Relaxed surfaces of Hg5Se4S (R3m)

Miller indices refer to the conventional cell with roughly a = 4.4 Å, c = 53.8 Å. A slab's termination, or an adsorbate's site, needn't be the most stable one. Unless it was free, the lattice is the bulk crystal's, which may come from another functional.

A (0 1 -1 20) slab (25 Hg, 5 S and 20 Se atoms), relaxed in r2SCAN+rVV10 with the first 10 atoms held:
50
Lattice="4.3068 0 0 0 30.4725 0 0 0 22.9539" pbc="T T F"
Hg 0 6.001 11.382
Se 2.153 7.551 11.418
Hg 0 12.127 11.426
S 2.153 1.481 11.454
Se 2.153 13.676 11.463
Hg 0 18.254 11.472
Se 2.153 19.803 11.507
Hg 0 24.38 11.517
Se 2.153 25.927 11.549
Hg 0 0.041 11.572
Se 2.153 13.744 6.869
Se 2.153 19.871 6.911
Se 2.153 25.977 6.948
Se 2.153 1.601 6.979
S 2.153 7.328 7.129
Hg 0 12.505 7.623
Hg 0 18.631 7.675
Hg 0 24.745 7.72
Hg 0 0.369 7.756
Hg 0 6.268 7.808
Hg 2.153 8.942 9.065
Hg 2.153 15.061 9.139
Hg 2.153 21.182 9.181
Hg 2.153 27.296 9.214
Hg 2.153 2.909 9.257
Se 0 10.505 9.273
Se 0 16.648 9.341
S 0 4.341 9.422
Se 0 22.771 9.4
Se 0 28.88 9.448
Se 0 4.388 13.518
Se 0 10.46 13.515
Se 0 16.596 13.576
S 0 28.905 13.585
Hg 2.153 2.805 13.689
Se 0 22.817 13.689
Hg 2.153 8.876 13.778
Hg 2.153 15.032 13.843
Hg 2.153 21.232 13.84
Hg 2.153 27.483 13.761
Hg 0 0.302 15.236
Hg 0 6.319 15.234
Hg 0 12.398 15.225
Hg 0 24.939 15.23
Hg 0 18.574 15.251
S 2.153 26.044 15.844
Se 2.153 1.522 15.991
Se 2.153 7.547 16.029
Se 2.153 13.616 16.038
Se 2.153 19.792 16.038

A (11-20) slab (25 Hg, 5 S and 20 Se atoms), relaxed in r2SCAN+rVV10:
50
Lattice="7.4596 0 0 2.4865 17.6148 0 0 0 22.7537" pbc="T T F"
Se 2.473 4.221 6.814
Se 7.469 7.807 6.808
Se 4.96 11.347 6.794
Se 2.481 14.988 6.84
S 5.041 0.761 7.092
Hg 4.687 3.166 7.623
Hg 2.239 6.697 7.58
Hg 7.207 10.277 7.577
Hg 4.682 13.809 7.565
Hg 9.732 17.412 7.765
Hg 3.85 10.541 9.026
Hg 8.808 14.128 9.042
Hg 1.378 3.42 9.064
Hg 6.374 7.016 9.056
Hg 3.829 0.02 9.175
Se 6.336 4.339 9.257
Se 3.836 7.866 9.253
Se 8.798 11.452 9.253
Se 6.275 14.961 9.27
S 1.382 0.852 9.352
S 5.03 0.797 11.377
Hg 5.05 3.36 11.377
Se 2.534 4.243 11.377
Hg 2.532 6.896 11.377
Se 7.498 7.835 11.377
Hg 7.484 10.501 11.377
Se 4.959 11.331 11.377
Hg 4.961 13.983 11.377
Se 2.476 14.942 11.377
Hg 2.493 17.612 11.377
S 1.382 0.852 13.401
Se 6.336 4.339 13.497
Se 3.836 7.866 13.501
Se 8.798 11.452 13.501
Se 6.275 14.961 13.484
Hg 3.829 0.02 13.579
Hg 1.378 3.42 13.689
Hg 6.374 7.016 13.697
Hg 3.85 10.541 13.728
Hg 8.808 14.128 13.712
Hg 9.732 17.412 14.989
Hg 4.687 3.166 15.131
Hg 2.239 6.697 15.173
Hg 7.207 10.277 15.177
Hg 4.682 13.809 15.188
S 5.041 0.761 15.662
Se 2.473 4.221 15.939
Se 7.469 7.807 15.946
Se 2.481 14.988 15.914
Se 4.96 11.347 15.96

A (11-29) slab (30 Hg, 6 S and 24 Se atoms), relaxed in r2SCAN+rVV10 with the first 22 atoms held:
60
Lattice="7.4596 0 0 -1.2433 18.7621 0 0 0 26.1421" pbc="T T F"
Se 4.973 10.682 10.985
Hg 6.216 17.286 11.113
S 3.73 17.977 11.367
Hg 6.216 5.713 11.456
Se 3.73 6.581 11.775
Hg 4.973 13.174 11.899
Hg 4.973 1.613 12.246
Se 2.487 14.038 12.216
Se 2.487 2.481 12.565
Hg 3.73 9.072 12.689
Se 1.243 9.94 13.007
Hg 2.487 16.544 13.135
S 0 17.235 13.389
Hg 2.487 4.971 13.478
Se 0 5.84 13.797
Hg 1.243 12.432 13.921
Se 6.216 13.296 14.238
Hg 1.243 0.871 14.268
Se 6.216 1.74 14.587
Hg 0 8.331 14.71
Se 4.973 9.199 15.029
Hg 6.216 15.803 15.157
S 4.933 0.604 7.255
Se 3.691 8.082 7.434
Se 2.375 15.408 7.772
Se 2.292 3.993 8.073
Hg 7.035 0.298 8.21
Hg 4.498 2.77 8.529
Hg 5.87 7.709 8.481
Se 1.097 11.388 8.531
Hg 4.579 14.977 8.743
Hg 3.343 10.195 9.016
Hg 2.567 17.72 9.07
Hg 2.799 6.247 9.308
S 1.462 0.058 9.578
Hg 1.611 13.633 9.762
Se 0.315 7.39 9.978
Hg 1.421 2.774 10.215
Se -0.962 14.727 10.247
Se 6.21 3.233 10.446
Hg 0.166 10.155 10.644
S 3.832 16.87 15.358
Hg 6.195 4.209 15.553
Se 3.66 5.078 15.945
Hg 4.76 11.679 15.908
Se 2.396 12.825 16.347
Hg 2.043 15.883 16.558
Se 2.376 0.916 16.687
Hg 4.959 0.735 16.791
Se 1.67 8.701 16.807
Hg 4.197 7.437 16.957
Hg 1.842 3.401 17.124
Hg 0.688 11.173 17.359
S -0.111 15.557 17.529
Hg 0.179 6.953 17.832
Se -0.279 4.492 18.091
Hg -0.954 17.726 18.109
Se 5.858 10.851 18.486
Se 6.434 0.863 18.856
Se 5.543 8.55 18.949

A (11-23) slab (25 Hg, 5 S and 20 Se atoms), relaxed in r2SCAN+rVV10 with the first 18 atoms held:
50
Lattice="7.4596 0 0 -1.2433 17.7459 0 0 0 24.5036" pbc="T T F"
Hg 3.73 10.115 10.475
Se 1.243 11.032 10.587
Hg 1.243 13.667 10.909
Se 6.216 14.58 11.021
Hg 6.216 17.23 11.345
S 4.973 0.215 11.434
Hg 4.973 2.75 11.744
Se 2.487 3.669 11.857
Hg 2.487 6.301 12.178
Se 0 7.219 12.291
Hg 0 9.853 12.613
Se 4.973 10.771 12.725
Hg 4.973 13.405 13.047
Se 2.487 14.319 13.159
Hg 2.487 16.969 13.483
S 0 17.7 13.572
Hg 1.243 2.489 13.882
Se 6.216 3.407 13.994
S 4.88 0.674 7.232
Se 2.263 4.204 7.291
Se -0.108 7.697 7.715
Hg 4.429 3.05 7.969
Hg 6.998 0.548 8.174
Se 4.808 11.129 8.233
Hg 2.144 6.611 8.376
Se 2.33 14.562 8.604
Hg -0.374 10.055 8.811
Hg 4.626 13.479 9.275
Hg 2.772 16.929 9.351
S 1.477 0.53 9.481
Hg 1.324 3.204 9.54
Se 6.198 3.952 9.695
Hg 6.371 6.653 9.919
Se 3.794 7.449 10.155
Se 3.765 7.04 14.364
Hg 6.25 6.048 14.46
Se 1.245 10.85 14.777
Hg 3.619 9.726 14.857
Hg 5.718 16.452 15.032
Se 6.199 13.953 15.373
Hg 4.457 2.159 15.482
Hg 1.271 13.849 15.688
S 3.6 17.476 15.707
Hg 2.14 5.661 15.826
Hg -0.106 9.179 16.12
Se 2.24 3.116 16.29
Se -0.081 6.677 16.748
Se 4.93 9.798 17.154
Hg 4.167 12.162 17.176
Se 2.98 14.279 17.462

A (11-23) slab (25 Hg, 5 S and 20 Se atoms), relaxed in r2SCAN+rVV10 with the first 18 atoms held:
50
Lattice="7.4596 0 0 -1.2433 17.7459 0 0 0 24.5057" pbc="T T F"
Hg 6.216 16.708 10.512
S 3.73 17.438 10.601
Hg 4.973 2.228 10.911
Se 2.487 3.146 11.023
Hg 2.487 5.779 11.345
Se 0 6.697 11.457
Hg 0 9.331 11.779
Se 4.973 10.248 11.891
Hg 4.973 12.883 12.213
Se 2.487 13.796 12.325
Hg 2.487 16.446 12.649
S 0 17.177 12.738
Hg 1.243 1.966 13.048
Se 6.216 2.885 13.161
Hg 6.216 5.517 13.483
Se 3.73 6.436 13.595
Hg 3.73 9.069 13.917
Se 1.243 9.987 14.029
Se -0.188 7.196 7.014
Se 4.753 10.761 7.317
Se 2.359 14.249 7.762
Hg 2.026 7.037 8.027
Hg -0.502 9.647 8.001
Hg 4.613 13.153 8.406
S -0.087 17.588 8.417
Se 6.043 3.212 8.613
Hg 2.112 16.566 8.925
Hg 6.536 5.637 9.21
Hg 0.845 2.151 9.262
Se 4.003 7.001 9.466
Hg 3.827 9.749 9.569
Se 1.241 10.512 9.73
Hg 1.36 13.218 9.973
Se 6.255 14.02 10.184
Se 6.22 13.551 14.427
Hg 1.264 12.634 14.483
S 3.795 17.274 14.71
Hg 6.105 16.238 14.806
Hg 1.995 5.06 15.103
Se 2.469 2.54 15.354
Hg -0.442 8.599 15.479
Hg 5.009 2.358 15.66
Se -0.214 6.079 15.893
Hg 4.6 12.138 15.895
Hg 2.46 15.72 16.02
Se 4.781 9.609 16.308
Se 2.414 13.269 16.767
S 0.078 16.359 16.892
Hg 0.501 0.825 17.104
Se 6.623 2.821 17.522

A (11-29) slab (30 Hg, 6 S and 24 Se atoms), relaxed in r2SCAN+rVV10 with the first 22 atoms held:
60
Lattice="7.4596 0 0 -1.2433 18.7621 0 0 0 26.1468" pbc="T T F"
Se 6.216 1.74 10.99
Hg 0 8.331 11.113
Se 4.973 9.199 11.432
Hg 6.216 15.803 11.56
S 3.73 16.494 11.814
Hg 6.216 4.23 11.903
Se 3.73 5.098 12.222
Hg 4.973 11.691 12.346
Hg 4.973 0.13 12.693
Se 2.487 12.555 12.663
Se 2.487 0.998 13.012
Hg 3.73 7.589 13.135
Se 1.243 8.457 13.453
Hg 2.487 15.061 13.582
S 0 15.752 13.835
Hg 2.487 3.488 13.925
Se 0 4.357 14.243
Hg 1.243 10.949 14.367
Se 6.216 11.813 14.684
Hg 0 18.15 14.715
Se 6.216 0.257 15.033
Hg 0 6.848 15.157
Se 4.848 10.653 7.059
S 3.758 17.894 7.717
Se 3.667 6.514 7.758
Hg -0.425 10.314 8.102
Se 2.234 14.002 8.174
Se 2.341 2.476 8.542
Hg 4.487 12.81 8.587
Hg 5.857 6.067 8.748
Hg 5.854 17.566 8.676
Hg 4.548 1.254 9.036
Hg 3.905 8.884 8.977
Hg 2.727 16.164 9.514
Se 1.49 10.015 9.606
Hg 2.886 4.744 9.739
S 0.273 17.308 10.036
Se 0.303 5.789 10.261
Hg 1.345 12.779 10.326
Se 6.162 13.3 10.523
Hg 1.42 1.237 10.656
Hg 5.923 14.379 15.379
Se 5.022 8.016 15.49
S 3.564 15.015 15.939
Hg 6.093 2.736 15.962
Se 3.632 3.781 16.37
Hg 3.29 6.598 16.643
Se 2.346 10.743 16.816
Hg 4.964 10.776 16.832
Se 1.714 18.54 16.792
Hg 4.27 17.164 16.919
Hg 1.843 2.206 17.419
Hg 1.042 12.753 17.54
Se 0.968 6.434 17.688
Hg 0.399 16.652 17.682
S -0.53 14.49 17.998
Hg 0.219 8.762 18.198
Se 7.03 1.792 18.539
Se 6.479 10.785 18.912
Se 5.554 18.229 18.909

A (21-34) slab (40 Hg, 8 S and 32 Se atoms), relaxed in r2SCAN+rVV10 with the first 32 atoms held:
80
Lattice="11.3948 0 0 -1.6278 17.7148 0 0 0 25.0808" pbc="T T F"
Hg 7.325 10.544 10.439
Se 9.767 15.067 10.429
Hg 4.883 3.378 10.731
Se 7.325 7.905 10.72
S 4.883 0.839 11.002
Hg 0.814 14.202 10.994
Hg 9.767 7.035 11.286
Se 0.814 11.562 11.275
Hg 7.325 0.156 11.547
Se 9.767 4.398 11.567
Hg 3.256 10.693 11.841
Se 5.697 15.217 11.831
Hg 0.814 3.528 12.133
Se 3.256 8.055 12.122
S 0.814 0.988 12.404
Hg 8.139 14.351 12.396
Hg 5.697 7.185 12.688
Se 8.139 11.712 12.677
Hg 3.256 0.306 12.949
Se 5.697 4.548 12.969
Hg -0.814 10.843 13.242
Se 1.628 15.366 13.232
Hg 8.139 3.678 13.534
Se 10.581 8.204 13.524
S 8.139 1.138 13.805
Hg 4.07 14.501 13.797
Hg 1.628 7.334 14.089
Se 4.07 11.862 14.079
Hg 10.581 0.456 14.351
Se 1.628 4.697 14.371
Hg 6.511 10.992 14.644
Se 8.953 15.516 14.634
Se 2.011 11.75 7.094
Se 10.465 3.826 7.192
Se 6.323 14.675 7.52
Se 3.883 7.302 7.652
Hg 3.263 9.731 7.717
Hg -0.476 6.06 8.086
S 1.578 0.477 8.155
Se 8.888 11.108 8.332
Hg 1.173 2.871 8.476
Se 6.239 4.004 8.501
Hg 0.034 11.258 8.559
Hg 6.839 16.797 8.573
Hg 8.378 13.582 8.671
Se 2.289 14.735 8.821
Hg 5.994 6.548 8.991
Hg 8.655 3.669 9.267
Se -0.045 8.118 9.341
Hg 1.991 17.202 9.296
Hg 4.593 13.865 9.706
Hg 2.382 7.072 9.834
Se 4.873 11.247 9.794
S 9.061 0.973 9.852
Se 2.418 4.355 10.189
Hg -1.488 17.71 10.151
Se 6.929 8.33 14.814
S 4.235 1.327 15.078
Hg 4.151 3.906 15.12
Hg 0.154 14.562 15.338
Hg 2.064 10.81 15.505
Se -0.221 12.001 15.63
Hg 11.026 3.743 15.738
Se 8.661 4.709 15.947
Hg 9.471 7.153 15.907
Hg 4.741 7.957 15.95
Se 5.273 15.666 15.919
Hg 7.237 0.863 16.035
Hg 7.64 14.002 16.115
Hg 2.165 0.819 16.223
Se 2.346 8.415 16.473
S 11.246 1.394 16.616
Hg 3.039 15.852 16.914
Se 6.88 11.912 17.22
Se 4.502 5.31 17.273
Hg 8.908 10.44 17.294
Se 0.668 16.045 17.496
Se 10.489 8.636 17.698
Hg 5.926 3.389 17.839
S 6.879 1.304 18.32

A (21-34) slab (40 Hg, 8 S and 32 Se atoms), relaxed in r2SCAN+rVV10 with the first 32 atoms held:
80
Lattice="11.3948 0 0 -1.6278 17.7148 0 0 0 25.0928" pbc="T T F"
Se 10.581 8.204 10.448
Hg 8.139 3.678 10.459
S 8.139 1.138 10.73
Hg 4.07 14.501 10.722
Hg 1.628 7.334 11.014
Se 4.07 11.862 11.003
Hg 10.581 0.456 11.275
Se 1.628 4.697 11.295
Hg 6.511 10.992 11.569
Se 8.953 15.516 11.559
Hg 4.07 3.827 11.861
Se 6.511 8.354 11.85
S 4.07 1.287 12.132
Hg 0 14.65 12.124
Hg 8.953 7.484 12.416
Se 0 12.011 12.405
Hg 6.511 0.605 12.677
Se 8.953 4.847 12.697
Hg 2.442 11.142 12.971
Se 4.883 15.665 12.96
Hg 0 3.977 13.263
Se 2.442 8.504 13.252
S 0 1.437 13.534
Hg 7.325 14.8 13.525
Hg 4.883 7.634 13.817
Se 7.325 12.161 13.807
Hg 2.442 0.755 14.079
Se 4.883 4.996 14.099
Hg 9.767 11.292 14.372
Se 0.814 15.815 14.362
Hg 7.325 4.126 14.664
Se 9.767 8.653 14.654
Se 2.794 4.887 7.113
Se 9.64 14.981 7.198
Se 7.119 7.752 7.528
Hg 4.034 2.888 7.769
S 4.675 0.593 7.897
Se 0.742 11.356 7.948
Hg -1.232 17.148 8.187
Se 9.689 4.238 8.351
Hg 0.307 13.824 8.391
Hg 7.598 9.935 8.489
Se 5.411 15.125 8.484
Hg 0.836 4.354 8.597
Hg 9.192 6.718 8.705
Se 3.094 7.889 8.847
Hg 5.141 17.654 9.074
Hg 2.834 10.377 9.259
Hg 7.813 14.824 9.28
S 0.841 1.349 9.458
Hg 5.402 7.007 9.714
Se 8.213 11.963 9.746
Se 5.687 4.396 9.829
Hg 3.181 0.336 9.97
Hg -0.686 10.856 10.095
Se 1.569 15.334 10.117
S 7.667 1.561 14.791
Hg 3.316 14.937 15.092
Se 3.501 12.278 15.162
Hg 0.971 7.758 15.363
Hg 2.829 4.004 15.541
Se 0.583 5.204 15.629
Hg -1.1 14.711 15.736
Hg 10.337 0.427 15.894
Hg 5.561 1.222 15.858
Se 6.094 8.889 15.926
Se 7.905 15.743 15.937
Hg 8.408 7.165 16.134
Hg 6.41 11.773 16.171
S 3.269 1.686 16.332
Hg 1.354 11.687 16.374
Se -1.057 12.331 16.782
Hg 3.862 8.99 16.936
Hg 9.707 3.631 17.223
Se 7.665 5.062 17.242
Se 3.682 16.382 17.232
S -0.057 1.999 17.421
Se 1.502 9.167 17.563
Hg 5.251 14.579 17.846
Se 6.332 12.485 18.545

A (02-21) slab (30 Hg, 6 S and 24 Se atoms), relaxed in r2SCAN+rVV10 with the first 24 atoms held:
60
Lattice="4.3068 0 0 -2.1534 35.2515 0 0 0 25.0477" pbc="T T F"
Se 0 32.459 10.429
Hg 0 35.127 10.523
Se 2.153 7.663 10.798
Hg 2.153 10.315 10.891
S 2.153 18.215 11.17
Hg 2.153 20.768 11.26
Se 2.153 28.843 11.545
Hg 2.153 31.495 11.639
Se 0 4.044 11.914
Hg 0 6.695 12.007
Se 0 14.767 12.292
Hg 0 17.435 12.386
Se 0 25.223 12.661
Hg 0 27.875 12.755
S 2.153 0.523 13.034
Hg 2.153 3.076 13.124
Se 2.153 11.151 13.409
Hg 2.153 13.804 13.502
Se 2.153 21.604 13.778
Hg 2.153 24.255 13.871
Se 2.153 32.327 14.156
Hg 2.153 34.995 14.25
Se 0 7.532 14.525
Hg 0 10.183 14.619
Se 0.017 7.378 6.935
S 0.023 18.132 7.416
Se 0.007 28.621 7.47
Se 2.186 3.807 8.092
Hg 0.011 9.443 8.201
Hg 2.167 6.366 8.274
Se 2.234 14.661 8.284
Hg 2.168 17.242 8.634
Hg 0.011 20.116 8.592
Se 2.219 25.218 8.649
Hg 0.006 30.663 8.757
Hg 2.155 27.822 8.972
Hg 0.036 2.962 9.284
S 0 0.413 9.446
Se -0.001 11.399 9.708
Hg 0.09 14.411 9.681
Hg 0.073 24.964 10.037
Se -0.006 21.975 10.177
S -0.401 18.173 14.823
Hg 1.942 6.096 15.174
Hg 0.063 20.73 15.173
Se -0.523 28.72 15.281
Hg 1.241 16.616 15.53
Hg 0.063 31.343 15.469
Se 2.996 3.885 15.784
Se 2.782 14.726 16.021
Hg 1.226 27.089 15.972
Hg 1.302 2.188 16.417
Se -1.53 25.175 16.396
S 3.957 0.516 16.755
Hg 1.638 12.535 16.768
Se -0.347 11.048 17.13
Hg 1.602 23.052 17.218
Se -0.348 21.543 17.634
Hg -1.654 33.573 17.565
Se 0.383 32.158 17.984

A (02-21) slab (30 Hg, 6 S and 24 Se atoms), relaxed in r2SCAN+rVV10 with the first 24 atoms held:
60
Lattice="4.3068 0 0 -2.1534 35.2515 0 0 0 25.0437" pbc="T T F"
Se 2.153 7.663 10.425
Hg 2.153 10.315 10.519
S 2.153 18.215 10.798
Hg 2.153 20.768 10.888
Se 2.153 28.843 11.173
Hg 2.153 31.495 11.266
Se 0 4.044 11.541
Hg 0 6.695 11.635
Se 0 14.767 11.92
Hg 0 17.435 12.014
Se 0 25.223 12.289
Hg 0 27.875 12.382
S 2.153 0.523 12.661
Hg 2.153 3.076 12.751
Se 2.153 11.151 13.036
Hg 2.153 13.804 13.13
Se 2.153 21.604 13.405
Hg 2.153 24.255 13.499
Se 2.153 32.327 13.784
Hg 2.153 34.995 13.878
Se 0 7.532 14.153
Hg 0 10.183 14.246
S 0 18.083 14.525
Hg 0 20.636 14.615
S 0.012 17.919 7.183
Se 0.013 28.757 7.162
Se 2.136 3.817 7.46
Se 2.187 14.398 8.13
Hg 2.158 16.936 8.329
Hg 0.008 19.941 8.291
Se 2.228 25.244 8.278
Hg 0.006 30.785 8.483
Hg 2.159 27.848 8.571
Hg 2.148 5.857 8.763
S 0.025 0.538 8.918
Hg -0.024 3.056 8.957
Se -0.001 10.91 9.228
Hg 0.036 13.565 9.346
Se -0.002 21.921 9.744
Hg 0.082 24.954 9.661
Hg 2.18 0.313 10.101
Se -0.005 32.609 10.123
Se -0.47 28.735 14.913
Hg 1.82 16.693 15.143
Hg 0.061 31.39 15.14
Se 1.559 3.971 15.253
Hg 2.229 6.553 15.483
Hg 1.273 27.092 15.593
Se 3.006 14.587 15.802
Hg 3.269 2.337 15.974
Se -1.519 25.149 16.016
S 0.507 0.558 16.318
Hg 1.328 12.844 16.428
Hg 1.633 22.969 16.769
Se -0.39 11.094 16.852
Se -0.348 21.48 17.133
Hg 1.671 33.71 17.172
Hg 0.568 8.81 17.602
Se -0.321 32.256 17.614
Se 2.6 7.379 17.985

A (12-32) slab (40 Hg, 8 S and 32 Se atoms), relaxed in r2SCAN+rVV10 with the first 30 atoms held:
80
Lattice="11.3948 0 0 -4.8835 17.6398 0 0 0 25.2647" pbc="T T F"
Hg 8.139 3.092 10.584
Se 5.697 14.756 10.736
Hg 5.697 17.421 10.878
Se 8.139 11.161 11.015
Hg -3.256 13.811 11.156
Se -0.814 7.563 11.293
Hg -0.814 10.213 11.435
Se 1.628 3.966 11.572
Hg 1.628 6.615 11.713
S 4.07 0.467 11.856
Hg 4.07 3.017 11.992
Se 1.628 14.68 12.144
Hg 1.628 17.346 12.286
Se 4.07 11.086 12.422
Hg 4.07 13.736 12.564
Se 6.511 7.488 12.701
Hg 6.511 10.138 12.842
Se 8.953 3.891 12.98
Hg 8.953 6.539 13.121
S 0 0.392 13.263
Hg 0 2.942 13.4
Se -2.442 14.605 13.551
Hg -2.442 17.271 13.694
Se 0 11.011 13.83
Hg 0 13.661 13.971
Se 2.442 7.413 14.109
Hg 2.442 10.063 14.25
Se 4.883 3.816 14.387
Hg 4.883 6.464 14.529
S 7.325 0.316 14.671
Se -0.044 7.614 6.937
Se 2.257 4.052 7.195
S 4.725 0.612 7.75
Se 2.35 14.955 7.765
Se 4.801 11.281 7.946
Hg 2.054 6.423 8.065
Se 7.314 7.697 8.181
Hg 0.342 9.643 8.218
Hg 4.278 2.965 8.304
Se 9.568 4.028 8.607
Hg 1.9 17.376 8.693
Hg 4.339 13.693 8.77
Hg -1.75 6.607 8.904
Hg 6.864 10.095 8.981
S 0.691 0.593 9.082
Hg 0.562 3.096 9.095
Se -1.895 14.715 9.118
Hg -1.895 17.344 9.475
Hg 0.576 14.399 9.617
Se 0.872 11.464 9.794
Hg 3.359 10.346 9.927
Se 3.334 7.666 9.956
Hg 5.929 6.755 10.143
Se 5.691 4.099 10.215
S 8.163 0.56 10.607
Hg 7.409 3.095 14.978
Se 4.727 14.525 15.003
Se 7.526 10.847 15.247
Hg 7.145 13.445 15.192
Hg 4.962 17.302 15.165
Hg 0.668 6.003 15.376
Se -1.454 7.543 15.465
Hg 2.922 2.705 15.649
Hg 1.269 16.264 15.817
S 3.582 0.258 15.976
Se 0.569 3.562 16.047
Hg -0.992 10.375 16.097
Hg 3.046 12.98 16.223
Hg 5.511 9.698 16.367
Hg 7.964 6.466 16.629
Se 0.583 14.061 16.643
Se 3.08 10.514 16.832
Se 5.544 7.144 17.045
Hg -2.872 16.475 17.039
S 10.749 0.075 17.452
Hg 9.597 2.124 17.465
Se 7.795 3.822 17.466
Se 7.338 14.474 17.904
Hg -2.305 12.745 18.188
Se -0.956 10.746 18.561
